Relaxed surfaces of La3Co4Si4 (Immm)

Miller indices refer to the conventional cell with roughly a = 4.1 Å, b = 4.1 Å, c = 23.4 Å. A slab's termination, or an adsorbate's site, needn't be the most stable one. Unless it was free, the lattice is the bulk crystal's, which may come from another functional.

A (103) slab (24 Co, 18 La and 24 Si atoms), relaxed in RPBE:
66
Lattice="4.0864 0 0 0 27.038 0 0 0 27.1658" pbc="T T F"
La 0 6.093 8.09
La 2.043 19.612 8.09
Si 0 9.138 8.561
Si 2.043 22.657 8.561
Co 2.043 8.153 8.897
Co 0 21.672 8.897
Co 2.043 4.37 9.434
Co 0 17.889 9.434
Si 0 3.328 9.602
Si 2.043 16.847 9.602
La 2.043 11.401 9.784
La 0 24.92 9.784
Si 2.043 6.378 10.425
Si 0 19.897 10.425
Co 0 1.115 10.522
Co 2.043 14.634 10.522
Si 2.043 0.076 10.963
Co 0 5.316 10.974
Si 0 13.595 10.963
Co 2.043 18.835 10.974
La 0 8.452 11.552
La 2.043 21.971 11.552
La 2.043 3.068 11.99
La 0 16.587 11.99
Si 0 11.472 12.176
Si 2.043 24.991 12.176
Co 2.043 6.277 12.72
Co 2.043 10.436 12.702
Co 0 19.796 12.72
Co 0 23.955 12.702
Si 0 5.222 13.279
Si 2.043 18.741 13.279
La 0 0 13.583
La 2.043 13.519 13.583
Si 2.043 8.297 13.887
Si 0 21.816 13.887
Co 0 7.242 14.446
Co 2.043 20.761 14.446
Co 0 3.083 14.463
Co 2.043 16.602 14.463
Si 2.043 2.047 14.99
Si 0 15.566 14.99
La 0 10.451 15.175
La 2.043 23.97 15.175
La 2.043 5.067 15.614
La 0 18.586 15.614
Co 2.043 8.203 16.191
Si 0 13.443 16.203
Co 0 21.722 16.191
Si 2.043 26.962 16.203
Co 2.043 12.404 16.644
Co 0 25.923 16.644
Si 0 7.141 16.74
Si 2.043 20.66 16.74
La 0 2.118 17.381
La 2.043 15.637 17.381
Si 2.043 10.191 17.563
Si 0 23.71 17.563
Co 0 9.149 17.731
Co 2.043 22.668 17.731
Co 0 5.366 18.269
Co 2.043 18.885 18.269
Si 2.043 4.381 18.604
Si 0 17.9 18.604
La 2.043 7.426 19.076
La 0 20.945 19.076

A (103) slab with Cl added as an adsorbate (1 Cl, 48 Co, 36 La and 48 Si atoms, net moment 0.1 μB), relaxed in RPBE with the first 68 atoms held:
133
Lattice="8.1728 0 0 0 27.038 0 0 0 27.1658" pbc="T T F"
La 0 6.093 6.84
La 4.086 6.093 6.84
La 2.043 19.612 6.84
La 6.13 19.612 6.84
Si 0 9.138 7.311
Si 4.086 9.138 7.311
Si 2.043 22.657 7.311
Si 6.13 22.657 7.311
Co 2.043 8.153 7.647
Co 6.13 8.153 7.647
Co 0 21.672 7.647
Co 4.086 21.672 7.647
Co 2.043 4.37 8.184
Co 6.13 4.37 8.184
Co 0 17.889 8.184
Co 4.086 17.889 8.184
Si 0 3.328 8.352
Si 4.086 3.328 8.352
Si 2.043 16.847 8.352
Si 6.13 16.847 8.352
La 2.043 11.401 8.534
La 6.13 11.401 8.534
La 0 24.92 8.534
La 4.086 24.92 8.534
Si 2.043 6.378 9.175
Si 6.13 6.378 9.175
Si 0 19.897 9.175
Si 4.086 19.897 9.175
Co 0 1.115 9.272
Co 4.086 1.115 9.272
Co 2.043 14.634 9.272
Co 6.13 14.634 9.272
Si 2.043 0.076 9.713
Si 6.13 0.076 9.713
Co 0 5.316 9.724
Co 4.086 5.316 9.724
Si 0 13.595 9.713
Si 4.086 13.595 9.713
Co 2.043 18.835 9.724
Co 6.13 18.835 9.724
La 0 8.452 10.302
La 4.086 8.452 10.302
La 2.043 21.971 10.302
La 6.13 21.971 10.302
La 2.043 3.068 10.74
La 6.13 3.068 10.74
La 0 16.587 10.74
La 4.086 16.587 10.74
Si 0 11.472 10.926
Si 4.086 11.472 10.926
Si 2.043 24.991 10.926
Si 6.13 24.991 10.926
Co 2.043 6.277 11.47
Co 6.13 6.277 11.47
Co 2.043 10.436 11.452
Co 6.13 10.436 11.452
Co 0 19.796 11.47
Co 4.086 19.796 11.47
Co 0 23.955 11.452
Co 4.086 23.955 11.452
Si 0 5.222 12.029
Si 4.086 5.222 12.029
Si 2.043 18.741 12.029
Si 6.13 18.741 12.029
La 0 0 12.333
La 4.086 0 12.333
La 2.043 13.519 12.333
La 6.13 13.519 12.333
Si 2.047 8.291 12.641
Si 6.126 8.291 12.641
Si 0 21.816 12.636
Si 4.086 21.816 12.636
Co 0 3.082 13.215
Co 4.086 3.08 13.202
Co 0 7.241 13.192
Co 4.087 7.237 13.22
Co 2.045 16.599 13.211
Co 6.128 16.599 13.211
Co 2.043 20.76 13.193
Co 6.129 20.76 13.193
Si 2.044 2.049 13.741
Si 6.128 2.049 13.741
Si 0 15.573 13.744
Si 4.086 15.569 13.746
La 4.087 10.446 13.913
La 0 10.452 13.917
La 2.044 23.97 13.924
La 6.129 23.97 13.924
La 2.049 5.073 14.364
La 6.124 5.073 14.364
La 0 18.588 14.363
La 4.086 18.587 14.363
Co 2.053 8.199 14.943
Co 6.121 8.198 14.943
Si 0 13.449 14.941
Si 4.086 13.437 14.949
Co 0 21.722 14.94
Co 4.086 21.722 14.94
Si 2.041 26.96 14.948
Si 6.131 26.96 14.949
Co 2.039 12.406 15.395
Co 6.133 12.405 15.395
Co 0 25.92 15.395
Co 4.086 25.923 15.393
Si 4.087 7.141 15.541
Si 0 7.15 15.487
Si 2.044 20.658 15.488
Si 6.13 20.658 15.488
La 0 2.114 16.13
La 4.086 2.1 16.133
La 2.044 15.632 16.137
La 6.129 15.632 16.137
Si 2.065 10.191 16.289
Si 6.109 10.19 16.289
Si 0 23.708 16.309
Si 4.086 23.709 16.31
Co 0 9.195 16.389
Co 4.087 9.157 16.487
Co 2.043 22.667 16.477
Co 6.13 22.667 16.477
Co 8.171 5.316 16.925
Co 4.084 5.338 17.007
Co 2.043 18.884 17.017
Co 6.13 18.884 17.017
Si 2.05 4.383 17.341
Si 6.118 4.383 17.34
Si 0 17.899 17.351
Si 4.087 17.9 17.352
La 0 20.944 17.826
La 4.086 20.945 17.827
La 1.942 7.466 17.953
La 6.234 7.465 17.953
Cl 0.002 7.834 20.084

A (103) slab with Cl added as an adsorbate (1 Cl, 48 Co, 36 La and 48 Si atoms, net moment 0.2 μB), relaxed in RPBE with the first 68 atoms held:
133
Lattice="8.1728 0 0 0 27.038 0 0 0 27.1658" pbc="T T F"
La 0 6.093 6.84
La 4.086 6.093 6.84
La 2.043 19.612 6.84
La 6.13 19.612 6.84
Si 0 9.138 7.311
Si 4.086 9.138 7.311
Si 2.043 22.657 7.311
Si 6.13 22.657 7.311
Co 2.043 8.153 7.647
Co 6.13 8.153 7.647
Co 0 21.672 7.647
Co 4.086 21.672 7.647
Co 2.043 4.37 8.184
Co 6.13 4.37 8.184
Co 0 17.889 8.184
Co 4.086 17.889 8.184
Si 0 3.328 8.352
Si 4.086 3.328 8.352
Si 2.043 16.847 8.352
Si 6.13 16.847 8.352
La 2.043 11.401 8.534
La 6.13 11.401 8.534
La 0 24.92 8.534
La 4.086 24.92 8.534
Si 2.043 6.378 9.175
Si 6.13 6.378 9.175
Si 0 19.897 9.175
Si 4.086 19.897 9.175
Co 0 1.115 9.272
Co 4.086 1.115 9.272
Co 2.043 14.634 9.272
Co 6.13 14.634 9.272
Si 2.043 0.076 9.713
Si 6.13 0.076 9.713
Co 0 5.316 9.724
Co 4.086 5.316 9.724
Si 0 13.595 9.713
Si 4.086 13.595 9.713
Co 2.043 18.835 9.724
Co 6.13 18.835 9.724
La 0 8.452 10.302
La 4.086 8.452 10.302
La 2.043 21.971 10.302
La 6.13 21.971 10.302
La 2.043 3.068 10.74
La 6.13 3.068 10.74
La 0 16.587 10.74
La 4.086 16.587 10.74
Si 0 11.472 10.926
Si 4.086 11.472 10.926
Si 2.043 24.991 10.926
Si 6.13 24.991 10.926
Co 2.043 6.277 11.47
Co 6.13 6.277 11.47
Co 2.043 10.436 11.452
Co 6.13 10.436 11.452
Co 0 19.796 11.47
Co 4.086 19.796 11.47
Co 0 23.955 11.452
Co 4.086 23.955 11.452
Si 0 5.222 12.029
Si 4.086 5.222 12.029
Si 2.043 18.741 12.029
Si 6.13 18.741 12.029
La 0 0 12.333
La 4.086 0 12.333
La 2.043 13.519 12.333
La 6.13 13.519 12.333
Si 2.043 8.296 12.636
Si 6.13 8.296 12.636
Si 0 21.812 12.645
Si 4.086 21.812 12.645
Co 4.089 3.074 13.211
Co 8.17 3.074 13.211
Co 0 7.24 13.194
Co 4.086 7.24 13.194
Co 2.043 16.599 13.202
Co 6.13 16.596 13.203
Co 2.043 20.758 13.215
Co 6.13 20.757 13.22
Si 2.043 2.044 13.744
Si 6.13 2.044 13.749
Si 0.001 15.566 13.739
Si 4.085 15.566 13.739
La 0 10.447 13.924
La 4.086 10.447 13.924
La 2.043 23.961 13.894
La 6.13 23.98 13.875
La 2.043 5.064 14.363
La 6.13 5.065 14.364
La 0.011 18.587 14.371
La 4.075 18.587 14.371
Co 2.043 8.199 14.94
Co 6.13 8.199 14.94
Si 4.087 13.434 14.943
Si 8.172 13.434 14.943
Co 0.011 21.722 14.954
Co 4.075 21.722 14.954
Si 6.13 26.948 14.95
Si 2.043 26.951 14.954
Co 2.043 12.398 15.39
Co 6.13 12.402 15.395
Co 0.006 25.914 15.404
Co 4.081 25.914 15.404
Si 0 7.136 15.488
Si 4.086 7.136 15.488
Si 6.13 20.622 15.524
Si 2.043 20.692 15.536
La 0.001 2.113 16.136
La 4.085 2.113 16.136
La 2.043 15.599 16.132
La 6.13 15.617 16.13
Si 4.104 23.699 16.229
Si 8.155 23.699 16.229
Si 2.043 10.185 16.311
Si 6.13 10.187 16.31
Co 6.13 22.657 16.448
Co 0 9.145 16.477
Co 4.087 9.145 16.477
Co 2.043 22.692 16.619
Co 0 5.362 17.018
Co 4.087 5.362 17.018
Co 2.043 18.83 16.982
Co 6.13 18.779 16.986
Si 2.043 4.377 17.353
Si 6.13 4.376 17.353
Si 0.015 17.856 17.352
Si 4.072 17.856 17.352
La 2.043 7.423 17.825
La 6.13 7.423 17.825
La 4.091 20.903 17.892
La 8.168 20.903 17.892
Cl 2.043 22.585 19.118
